Relaxed surfaces of Si (C2/m)

Miller indices refer to the conventional cell with roughly a = 13.2 Å, b = 7.6 Å, c = 29.3 Å, beta = 90.0°. A slab's termination, or an adsorbate's site, needn't be the most stable one. Unless it was free, the lattice is the bulk crystal's, which may come from another functional.

A (403) slab (Si296), relaxed in r2SCAN with the first 146 atoms held:
296
Lattice="7.6488 0 0 -3.8244 62.4022 0 0 0 25.8612" pbc="T T F"
Si 1.777 12.065 10.813
Si 5.872 12.065 10.813
Si 0 43.267 10.816
Si 3.824 15.403 10.856
Si 0 15.609 10.938
Si 1.936 18.863 10.915
Si 5.713 18.863 10.915
Si 0 22.184 10.94
Si -1.83 46.815 10.858
Si 1.83 46.815 10.858
Si 3.824 50.063 10.9
Si 0 1.014 11.017
Si 3.824 22.254 10.975
Si 1.898 25.558 10.991
Si 5.751 25.558 10.991
Si 3.824 28.832 10.999
Si 0 28.94 11.044
Si 0 35.208 11.003
Si 3.824 43.906 10.989
Si 0 50.209 10.951
Si -1.93 53.457 10.954
Si 1.93 53.457 10.954
Si 0 56.761 10.973
Si 3.824 56.826 11.006
Si -1.897 60.141 11.028
Si 1.897 60.141 11.028
Si 3.824 1.162 11.086
Si 1.851 4.494 11.13
Si 5.798 4.494 11.13
Si 3.824 7.618 11.09
Si 0 8.155 11.145
Si -1.959 32.213 11.068
Si 1.959 32.213 11.068
Si 3.824 35.698 11.131
Si -1.721 38.843 11.198
Si 1.721 38.843 11.198
Si -2.103 42.387 11.549
Si 2.103 42.387 11.549
Si 0 10.673 11.602
Si 1.851 14.333 11.618
Si 5.798 14.333 11.618
Si 0 45.531 11.617
Si 3.824 11.209 11.658
Si 3.824 17.665 11.662
Si 0 17.813 11.731
Si 1.928 21.088 11.719
Si 5.721 21.088 11.719
Si 0 24.403 11.742
Si 3.824 46.021 11.744
Si -1.865 49.017 11.679
Si 1.865 49.017 11.679
Si 3.824 52.289 11.704
Si 0 52.398 11.749
Si 0 3.218 11.81
Si 3.824 24.468 11.774
Si 1.895 27.772 11.794
Si 5.754 27.772 11.794
Si 3.824 31.02 11.797
Si 0 31.167 11.847
Si 0 37.323 11.759
Si -1.926 55.671 11.757
Si 1.926 55.671 11.757
Si 0 58.975 11.772
Si 3.824 59.046 11.808
Si -1.889 62.366 11.832
Si 1.889 62.366 11.832
Si 3.824 3.424 11.891
Si 1.777 6.762 11.935
Si 5.872 6.762 11.935
Si -1.995 34.414 11.889
Si 1.995 34.414 11.889
Si 3.824 37.962 11.932
Si 0 39.679 12.774
Si 3.824 9.224 13.087
Si 0 10.941 13.929
Si -2.048 42.141 13.926
Si 2.048 42.141 13.926
Si 1.83 14.489 13.972
Si 5.819 14.489 13.972
Si 3.824 17.737 14.014
Si 0 45.479 13.97
Si -1.889 48.939 14.029
Si 1.889 48.939 14.029
Si 0 2.882 14.117
Si 3.824 11.58 14.102
Si 0 17.883 14.064
Si 1.93 21.131 14.067
Si 5.719 21.131 14.067
Si 0 24.435 14.087
Si 3.824 24.5 14.119
Si 1.897 27.815 14.142
Si 5.752 27.815 14.142
Si 3.824 31.09 14.13
Si 3.824 45.685 14.051
Si 0 52.33 14.089
Si 3.824 52.26 14.053
Si -1.926 55.635 14.104
Si 1.926 55.635 14.104
Si 0 58.908 14.113
Si 3.824 3.372 14.245
Si 0 31.238 14.2
Si -1.973 34.57 14.243
Si 1.973 34.57 14.243
Si 0 37.694 14.203
Si 3.824 59.017 14.157
Si -1.865 62.289 14.182
Si 1.865 62.289 14.182
Si 1.721 6.517 14.312
Si 5.928 6.517 14.312
Si 3.824 38.231 14.259
Si 2.103 10.061 14.663
Si 5.545 10.061 14.663
Si 0 13.205 14.73
Si 3.824 40.749 14.716
Si -1.973 44.409 14.731
Si 1.973 44.409 14.731
Si 1.865 16.691 14.793
Si 5.783 16.691 14.793
Si 3.824 19.963 14.818
Si 0 41.285 14.771
Si 0 47.741 14.775
Si 3.824 47.89 14.844
Si -1.897 51.164 14.833
Si 1.897 51.164 14.833
Si 0 4.997 14.872
Si 3.824 13.695 14.858
Si 0 20.072 14.862
Si 1.926 23.345 14.87
Si 5.723 23.345 14.87
Si 0 26.649 14.886
Si 3.824 26.72 14.922
Si 1.889 30.04 14.946
Si 5.76 30.04 14.946
Si 3.824 33.294 14.923
Si 0 54.545 14.888
Si 3.824 54.479 14.855
Si -1.93 57.849 14.908
Si 1.93 57.849 14.908
Si 0 61.096 14.91
Si 1.995 2.088 15.003
Si 5.654 2.088 15.003
Si 3.824 5.636 15.045
Si 0 33.5 15.005
Si -2.048 36.838 15.049
Si 2.048 36.838 15.049
Si 3.824 61.243 14.961
Si 0.017 11.473 6.724
Si 3.822 8.36 7.396
Si 3.826 13.147 7.383
Si 0.023 20.045 7.438
Si -0.001 47.821 7.369
Si -0.001 54.665 7.431
Si 1.971 16.665 7.464
Si -0.001 61.58 7.544
Si -0.005 26.962 7.591
Si 3.824 33.894 7.648
Si -0.001 6.087 7.687
Si 3.824 26.949 7.676
Si -0.001 40.703 7.702
Si -0.002 36.242 7.77
Si -0.008 13.378 7.865
Si 1.871 44.351 8.128
Si 3.822 47.745 8.087
Si -1.878 44.35 8.153
Si -1.873 51.262 8.204
Si 1.87 51.262 8.204
Si 3.824 54.639 8.162
Si 1.982 9.576 8.327
Si 5.662 9.573 8.329
Si 5.663 16.619 8.258
Si 3.775 20.031 8.331
Si 5.784 23.596 8.342
Si -1.873 58.142 8.279
Si 1.872 58.141 8.284
Si 3.824 61.551 8.254
Si 1.973 2.701 8.389
Si 5.675 2.702 8.391
Si 1.853 23.603 8.364
Si 2.004 12.017 8.468
Si 5.647 12.013 8.469
Si 3.714 15.349 8.456
Si 0.118 15.676 8.546
Si 1.79 18.836 8.518
Si 5.839 18.962 8.525
Si 1.884 30.493 8.472
Si 5.76 30.495 8.486
Si -1.876 37.348 8.47
Si 1.875 37.351 8.452
Si -0.001 43.017 8.45
Si -1.781 46.698 8.493
Si 1.777 46.696 8.493
Si -0.002 49.941 8.537
Si 3.823 50.053 8.51
Si -0.001 1.476 8.644
Si -0.004 22.203 8.556
Si 3.817 22.373 8.588
Si 1.887 25.927 8.59
Si 5.755 25.921 8.596
Si 3.822 29.174 8.646
Si 3.818 43.213 8.616
Si -1.791 53.578 8.572
Si 1.789 53.577 8.572
Si -0.001 56.794 8.583
Si 3.825 56.939 8.619
Si 3.824 1.308 8.725
Si -0.002 29.13 8.677
Si -1.999 32.818 8.723
Si 1.998 32.814 8.723
Si 3.822 40.8 8.741
Si -1.794 60.459 8.651
Si 1.793 60.459 8.65
Si 1.833 5.021 8.768
Si 5.814 5.022 8.768
Si 3.823 6.365 8.789
Si -0.001 8.232 8.796
Si 0.001 34.131 8.839
Si 3.821 36.027 8.791
Si -1.762 39.649 8.875
Si 1.758 39.648 8.877
Si 3.823 9.499 9.837
Si 3.825 40.789 11.063
Si 0 8.114 14.798
Si 0.002 39.404 16.024
Si 2.066 9.255 16.985
Si 5.586 9.254 16.986
Si 3.824 14.773 17.022
Si 0.003 8.103 17.12
Si 0.003 12.877 17.07
Si 1.826 16.089 17.138
Si 5.823 16.086 17.139
Si 3.826 40.671 17.065
Si 0.002 42.538 17.072
Si -1.989 43.881 17.093
Si 1.991 43.882 17.094
Si 0.001 47.596 17.137
Si 0.006 5.691 17.245
Si 0.002 19.729 17.215
Si 3.827 19.774 17.184
Si 3.825 47.428 17.218
Si -1.793 50.846 17.211
Si 1.794 50.846 17.211
Si 3.824 54.367 17.242
Si 1.938 22.976 17.271
Si 5.718 22.982 17.265
Si 0.008 26.531 17.273
Si 3.829 26.701 17.305
Si 5.635 29.941 17.336
Si 2.035 30.067 17.343
Si 3.706 33.228 17.315
Si 0.001 54.511 17.278
Si -1.789 57.728 17.289
Si 1.791 57.728 17.289
Si 0.002 61.364 17.324
Si 2.048 2.207 17.368
Si 5.605 2.205 17.368
Si 3.826 5.887 17.411
Si 1.949 11.553 17.409
Si 5.7 11.555 17.391
Si 1.94 18.41 17.389
Si 5.713 18.408 17.375
Si 0.111 33.555 17.406
Si -1.822 36.891 17.392
Si 1.82 36.886 17.393
Si 3.826 61.252 17.351
Si 1.972 25.301 17.497
Si 5.689 25.307 17.52
Si 0.049 28.872 17.531
Si -1.837 39.331 17.532
Si 1.842 39.327 17.534
Si -1.85 46.202 17.47
Si 1.852 46.203 17.472
Si -1.839 32.284 17.603
Si 3.825 49.755 17.607
Si -1.872 53.164 17.577
Si 1.873 53.164 17.582
Si 1.953 4.552 17.733
Si 5.702 4.553 17.708
Si 3.825 56.667 17.699
Si -1.87 60.043 17.658
Si 1.873 60.043 17.657
Si 0.003 1.159 17.774
Si 3.833 35.525 17.996
Si 3.826 12.661 18.091
Si 3.826 8.2 18.159
Si 0.001 15.009 18.213
Si 0.001 21.954 18.185
Si 3.825 42.816 18.174
Si 3.83 21.942 18.27
Si 0.001 49.725 18.317
Si 3.802 28.858 18.423
Si 1.854 32.238 18.397
Si 0.001 56.641 18.431
Si 3.826 1.082 18.493
Si -0.002 35.756 18.478
Si 0.002 40.543 18.465
Si 3.807 37.431 19.137

A (20-1) slab (Si148), relaxed in r2SCAN with the first 58 atoms held:
148
Lattice="7.6488 0 0 3.8244 29.9416 0 0 0 26.0739" pbc="T T F"
Si 3.824 22.413 10.543
Si 1.865 8.95 10.655
Si 5.783 8.95 10.655
Si 7.649 21.928 10.688
Si 3.824 2.633 10.783
Si 7.649 2.56 10.789
Si 3.824 20.213 10.997
Si 5.76 26.094 10.977
Si 9.538 26.094 10.977
Si 7.649 19.578 11.181
Si 3.824 17.673 11.354
Si 5.872 14.971 11.651
Si 9.426 14.971 11.651
Si 7.649 8.311 11.898
Si 3.824 8.462 11.865
Si 1.926 2.037 12.025
Si 5.723 2.037 12.025
Si 1.851 12.615 12.142
Si 5.798 12.615 12.142
Si 7.649 25.458 12.237
Si 3.824 25.621 12.219
Si 3.824 6.142 12.336
Si 5.545 19.207 12.265
Si 9.752 19.207 12.265
Si 7.649 6.026 12.354
Si 5.754 29.669 12.49
Si 9.543 29.669 12.49
Si 7.649 23.107 12.725
Si 3.824 23.326 12.688
Si 3.824 12.097 13.349
Si 7.649 11.879 13.386
Si 1.93 5.535 13.584
Si 5.719 5.535 13.584
Si 7.649 29.062 13.738
Si 3.824 29.178 13.72
Si 3.824 9.746 13.837
Si 5.928 15.997 13.808
Si 9.37 15.997 13.808
Si 7.649 9.584 13.855
Si 5.676 22.589 13.932
Si 9.622 22.589 13.932
Si 1.926 3.226 14.049
Si 5.723 3.226 14.049
Si 7.649 26.742 14.209
Si 3.824 26.894 14.176
Si 5.601 20.233 14.423
Si 9.697 20.233 14.423
Si 7.649 17.531 14.72
Si 3.824 15.626 14.893
Si 1.936 9.111 15.097
Si 5.713 9.111 15.097
Si 7.649 14.991 15.077
Si 3.824 2.63 15.291
Si 7.649 2.702 15.285
Si 3.824 13.276 15.386
Si 5.69 26.254 15.418
Si 9.608 26.254 15.418
Si 7.649 12.791 15.531
Si 2.937 10.815 6.495
Si 8.17 10.831 6.684
Si 6.449 4.236 7.096
Si 1.991 14.529 7.119
Si 5.566 14.47 7.072
Si 3.764 12.92 7.151
Si 6.931 27.898 7.214
Si 1.92 1.805 7.314
Si 3.885 25.273 7.451
Si 1.068 3.888 7.646
Si 8.875 21.093 7.621
Si 7.754 8.851 7.71
Si 3.802 9.08 7.817
Si 5.848 18.575 7.823
Si 4.706 27.369 7.809
Si 5.849 2.243 7.988
Si 6.636 20.737 8.112
Si 7.617 25.92 8.072
Si 7.601 14.128 8.344
Si 3.782 15.114 8.417
Si 5.761 7.939 8.522
Si 1.962 7.828 8.58
Si 9.441 19.1 8.567
Si 7.782 1.256 8.749
Si 3.781 1.464 8.739
Si 7.684 11.816 8.824
Si 3.772 11.245 8.932
Si 5.751 24.854 8.866
Si 9.614 25.007 8.85
Si 1.965 5.514 9.045
Si 5.8 5.556 8.959
Si 3.964 18.734 9.239
Si 7.614 29.059 9.178
Si 5.807 22.562 9.336
Si 9.457 22.672 9.33
Si 3.816 28.924 9.278
Si 7.575 17.966 9.386
Si 5.81 11.26 10.146
Si 1.83 11.267 10.221
Si 7.645 15.622 10.198
Si 3.893 4.948 10.262
Si 7.656 4.916 10.299
Si 5.777 28.423 10.518
Si 9.501 28.406 10.464
Si 3.821 15.461 10.724
Si 7.648 19.774 15.371
Si 1.923 6.778 15.546
Si 5.703 6.801 15.615
Si 3.844 0.314 15.818
Si 7.65 0.346 15.774
Si 3.823 19.569 15.862
Si 5.651 23.93 15.851
Si 9.645 23.942 15.926
Si 5.646 12.503 16.732
Si 2.014 12.642 16.721
Si 3.882 17.245 16.686
Si 7.666 6.321 16.83
Si 3.797 6.122 16.862
Si 7.71 17.027 17.087
Si 7.6 23.929 17.122
Si 9.57 29.601 17.09
Si 5.733 29.743 17.066
Si 5.626 10.172 17.223
Si 2.088 10.356 17.191
Si 7.534 4.031 17.295
Si 3.868 23.355 17.261
Si 3.861 3.789 17.353
Si 2.086 15.946 17.439
Si 5.704 15.911 17.387
Si 5.829 27.408 17.47
Si 9.619 27.228 17.574
Si 7.735 19.451 17.684
Si 3.703 21.016 17.744
Si 7.751 9.429 17.92
Si 1.789 3.019 18.092
Si 2.917 7.733 18.296
Si 7.633 26.115 18.265
Si 3.993 26.351 18.348
Si 6.619 1.351 18.419
Si 5.019 14.03 18.431
Si 5.943 20.758 18.39
Si 2.641 14.044 18.53
Si 5.761 3.438 18.73
Si 3.813 9.777 18.698
Si 8.275 7.418 18.847
Si 7.652 22.247 18.852
Si 1.241 1.017 18.999
Si 9.349 20.569 19.097
Si 4.39 24.366 19.376
Si 6.803 24.352 19.561

A (221) slab (Si296), relaxed in r2SCAN with the first 106 atoms held:
296
Lattice="7.6461 0 0 -2.6638 59.1406 0 0 0 26.7007" pbc="T T F"
Si 1.164 49.116 11.048
Si 0.581 28.171 11.105
Si 4.405 28.24 11.097
Si 4.968 48.906 11.128
Si -0.758 57.813 11.118
Si 3.087 57.808 11.121
Si 2.579 19.528 11.189
Si 6.294 19.554 11.159
Si 6.297 21.879 11.446
Si 4.978 51.289 11.419
Si 1.161 51.443 11.38
Si 0.576 15.524 11.539
Si 2.54 21.862 11.46
Si -1.513 41.615 11.547
Si 3.932 12.499 11.657
Si 2.488 41.542 11.657
Si 4.301 15.029 11.757
Si 3.081 45.127 11.757
Si 0.01 12.004 11.876
Si -0.564 45.054 11.867
Si 1.935 5.649 11.968
Si 5.693 5.666 11.954
Si 4.407 35.226 12.034
Si 0.591 35.38 11.995
Si 5.654 8 12.225
Si 1.938 7.973 12.255
Si 2.482 28.861 12.293
Si 6.327 28.856 12.296
Si 0.6 37.763 12.286
Si 1.164 58.428 12.317
Si 4.988 58.498 12.309
Si 4.404 37.553 12.367
Si 3.827 1.624 12.612
Si 0.005 1.699 12.601
Si 0.592 22.447 12.64
Si 4.417 22.598 12.63
Si -1.318 31.192 12.586
Si 2.478 31.198 12.582
Si 1.334 43.632 12.589
Si -0.763 52.022 12.599
Si 3.083 52.014 12.612
Si 6.242 15.948 12.809
Si 2.485 15.935 12.927
Si 0.588 24.795 12.925
Si 4.412 24.909 12.92
Si -0.759 54.369 12.898
Si 3.084 54.363 12.904
Si 5.046 45.489 13.042
Si 1.2 46.163 12.981
Si 2.499 18.319 13.215
Si 6.291 18.329 13.163
Si 5.02 47.886 13.268
Si 1.207 48.393 13.254
Si -0.039 8.297 13.447
Si 3.793 8.804 13.433
Si -1.331 38.371 13.486
Si 2.523 38.361 13.538
Si -0.032 10.527 13.72
Si 3.768 11.201 13.659
Si 1.927 2.321 13.803
Si 5.73 2.327 13.797
Si 4.402 31.781 13.78
Si 0.579 31.894 13.776
Si -1.317 40.755 13.774
Si 2.571 40.742 13.892
Si 1.931 4.668 14.101
Si 5.73 4.676 14.089
Si -0.166 13.058 14.112
Si 2.486 25.497 14.114
Si 6.336 25.491 14.119
Si 4.396 34.092 14.071
Si 0.575 34.243 14.061
Si 1.162 54.991 14.1
Si 4.986 55.065 14.088
Si 4.409 19.137 14.334
Si 0.567 18.927 14.415
Si 2.487 27.834 14.404
Si 6.331 27.829 14.407
Si -0.771 48.716 14.445
Si 1.162 57.333 14.391
Si 4.986 57.402 14.384
Si 3.16 48.69 14.476
Si 0.577 21.31 14.705
Si 4.406 21.464 14.666
Si -0.768 51.041 14.733
Si 3.121 51.024 14.747
Si 1.732 11.636 14.833
Si 1.157 44.686 14.825
Si 5.732 11.563 14.944
Si 4.513 41.661 14.944
Si 6.326 15.148 15.044
Si 4.882 44.191 15.043
Si 2.68 15.075 15.154
Si -1.372 34.828 15.24
Si 0.591 41.165 15.162
Si 0.006 5.247 15.321
Si 3.836 5.401 15.282
Si 2.516 34.81 15.254
Si 2.519 37.135 15.542
Si -1.411 37.162 15.512
Si 3.845 7.784 15.572
Si 4.409 28.449 15.604
Si 0.586 28.519 15.596
Si -0.738 58.018 15.583
Si 3.063 58.023 15.58
Si 0.003 7.574 15.653
Si 0.401 9.5 6.748
Si 2.031 39.252 6.941
Si 1.214 3.15 7.214
Si 3.796 32.669 7.193
Si 0.643 35.061 7.185
Si -0.97 41.666 7.153
Si 5.751 5.607 7.287
Si 2.678 9.68 7.273
Si 3.457 11.781 7.363
Si 3.204 26.273 7.51
Si -0.242 39.547 7.523
Si 0.516 55.845 7.477
Si 4.755 14.525 7.551
Si 6.32 28.749 7.585
Si -2.62 58.255 7.572
Si 1.223 19.883 7.705
Si 1.512 33.036 7.735
Si 6.599 3.548 7.774
Si -0.04 11.522 7.76
Si 2.613 41.313 7.827
Si 4.367 22.242 7.943
Si 4.329 34.747 7.948
Si 1.775 5.215 7.965
Si 2.378 49.419 7.953
Si -0.707 51.767 7.974
Si 5.468 26.693 8.078
Si -1.759 56.211 8.067
Si 5.466 12.351 8.303
Si 2.642 28.335 8.275
Si 4.708 42.191 8.285
Si 1.02 44.998 8.267
Si 1.061 57.902 8.276
Si 3.498 20.189 8.392
Si 0.804 42.635 8.424
Si 0.094 49.696 8.469
Si 3.852 6.029 8.641
Si 1.679 12.892 8.637
Si 2.598 15.258 8.566
Si 0.7 21.918 8.581
Si -1.201 35.547 8.589
Si 2.378 35.77 8.625
Si 2.98 51.5 8.588
Si -0.113 6.335 8.661
Si 3.717 8.391 8.944
Si 6.408 15.508 8.91
Si -1.244 37.909 8.884
Si 2.465 38.079 8.942
Si 3.15 58.736 8.936
Si -0.003 8.691 8.972
Si 0.567 29.166 8.959
Si 4.542 29.411 8.991
Si -0.862 58.942 8.985
Si 5.718 1.961 9.237
Si 1.845 2.121 9.263
Si 6.263 22.766 9.252
Si 2.604 22.963 9.331
Si 0.628 31.532 9.274
Si 4.403 31.731 9.289
Si 4.796 44.41 9.269
Si 5.057 52.303 9.283
Si 1.076 52.584 9.267
Si 0.719 16.705 9.457
Si 2.86 45.793 9.539
Si 6.35 25.133 9.567
Si 2.561 25.286 9.578
Si -0.773 45.659 9.626
Si 4.991 54.682 9.583
Si 1.137 54.898 9.572
Si 4.371 16.282 9.803
Si 4.421 18.707 9.945
Si 0.659 19.049 9.88
Si -0.799 48.107 9.92
Si 3.042 48.194 9.872
Si 5.643 9.17 10.126
Si -0.021 13.818 10.139
Si 4.456 38.449 10.107
Si 0.593 38.79 10.17
Si 4.292 40.751 10.247
Si 1.922 9.174 10.255
Si 3.812 2.65 10.444
Si 0.528 41.21 10.355
Si -0.036 2.743 10.501
Si 5.741 11.511 10.531
Si -1.283 32.306 10.462
Si 2.501 32.306 10.533
Si 1.993 11.555 10.61
Si -0.006 5.11 10.744
Si 3.822 4.972 10.753
Si 0.607 25.841 10.773
Si 4.443 25.897 10.814
Si -1.295 34.651 10.793
Si 2.49 34.676 10.772
Si -0.756 55.457 10.833
Si 3.093 55.459 10.774
Si 4.377 43.162 11.296
Si 4.436 13.528 15.405
Si 1.923 1.233 15.868
Si 5.721 1.231 15.927
Si 2.463 22.038 15.907
Si 6.324 22.013 15.929
Si 0.56 30.848 15.928
Si 4.37 30.793 15.886
Si 4.991 51.718 15.947
Si 1.173 51.58 15.956
Si -0.826 45.135 16.09
Si 2.45 24.384 16.239
Si 6.313 24.384 16.167
Si 3.073 45.179 16.169
Si 1.204 53.947 16.199
Si 0.639 15.48 16.346
Si 5.002 54.039 16.257
Si -0.754 47.515 16.445
Si 4.521 15.939 16.454
Si 0.574 17.9 16.531
Si 4.358 18.241 16.594
Si 1.188 42.872 16.562
Si 3.171 47.52 16.575
Si 5.771 8.496 16.829
Si 1.967 8.583 16.78
Si 0.508 37.641 16.821
Si 4.393 37.983 16.755
Si 4.443 40.408 16.897
Si 0.03 1.791 17.129
Si 3.822 2.007 17.117
Si 1.94 11.031 17.075
Si -1.393 31.404 17.123
Si 2.464 31.557 17.134
Si 5.953 10.897 17.162
Si 0.448 39.985 17.243
Si 0.092 4.106 17.434
Si 3.757 4.386 17.417
Si 4.017 12.279 17.431
Si 4.41 24.959 17.411
Si 0.54 25.158 17.427
Si -1.437 33.727 17.37
Si 2.55 33.924 17.449
Si -0.677 54.569 17.438
Si 3.096 54.729 17.463
Si 4.272 27.279 17.71
Si 0.6 27.523 17.742
Si 1.17 47.999 17.728
Si -0.634 56.888 17.715
Si 6.349 18.611 17.759
Si 2.412 18.781 17.817
Si 2.406 41.181 17.791
Si 5.096 48.299 17.756
Si 3 57.095 17.764
Si 1.28 50.355 18.039
Si 5.834 5.189 18.113
Si 6.436 20.92 18.076
Si 2.368 21.143 18.112
Si 0.468 34.771 18.12
Si -1.431 41.432 18.135
Si -0.511 43.798 18.063
Si 4.962 50.661 18.06
Si 1.074 6.994 18.232
Si 0.363 14.055 18.277
Si 5.316 36.501 18.309
Si 0.148 11.692 18.434
Si 4.106 14.499 18.416
Si 6.172 28.355 18.426
Si 3.347 44.339 18.397
Si -2.557 57.928 18.424
Si 2.927 0.479 18.634
Si 3.346 29.996 18.622
Si 1.875 4.923 18.726
Si 6.435 7.27 18.748
Si -0.608 51.474 18.735
Si 4.485 21.943 18.753
Si 4.446 34.448 18.758
Si 6.201 15.377 18.874
Si 1.208 45.168 18.94
Si 2.214 53.142 18.927
Si -0.344 23.654 18.966
Si -0.056 36.807 18.995
Si 2.494 27.94 19.116
Si 4.059 42.165 19.149
Si 1.124 57.575 19.129
Si 0.652 0.845 19.223
Si 1.409 17.143 19.177
Si 5.609 30.416 19.19
Si 5.357 44.909 19.338
Si -1.511 47.01 19.427
Si 3.063 51.083 19.413
Si 2.138 15.024 19.548
Si 0.525 21.628 19.516
Si 5.017 24.02 19.507
Si -0.047 53.54 19.487
Si 6.782 17.438 19.76
Si 0.766 47.19 19.953
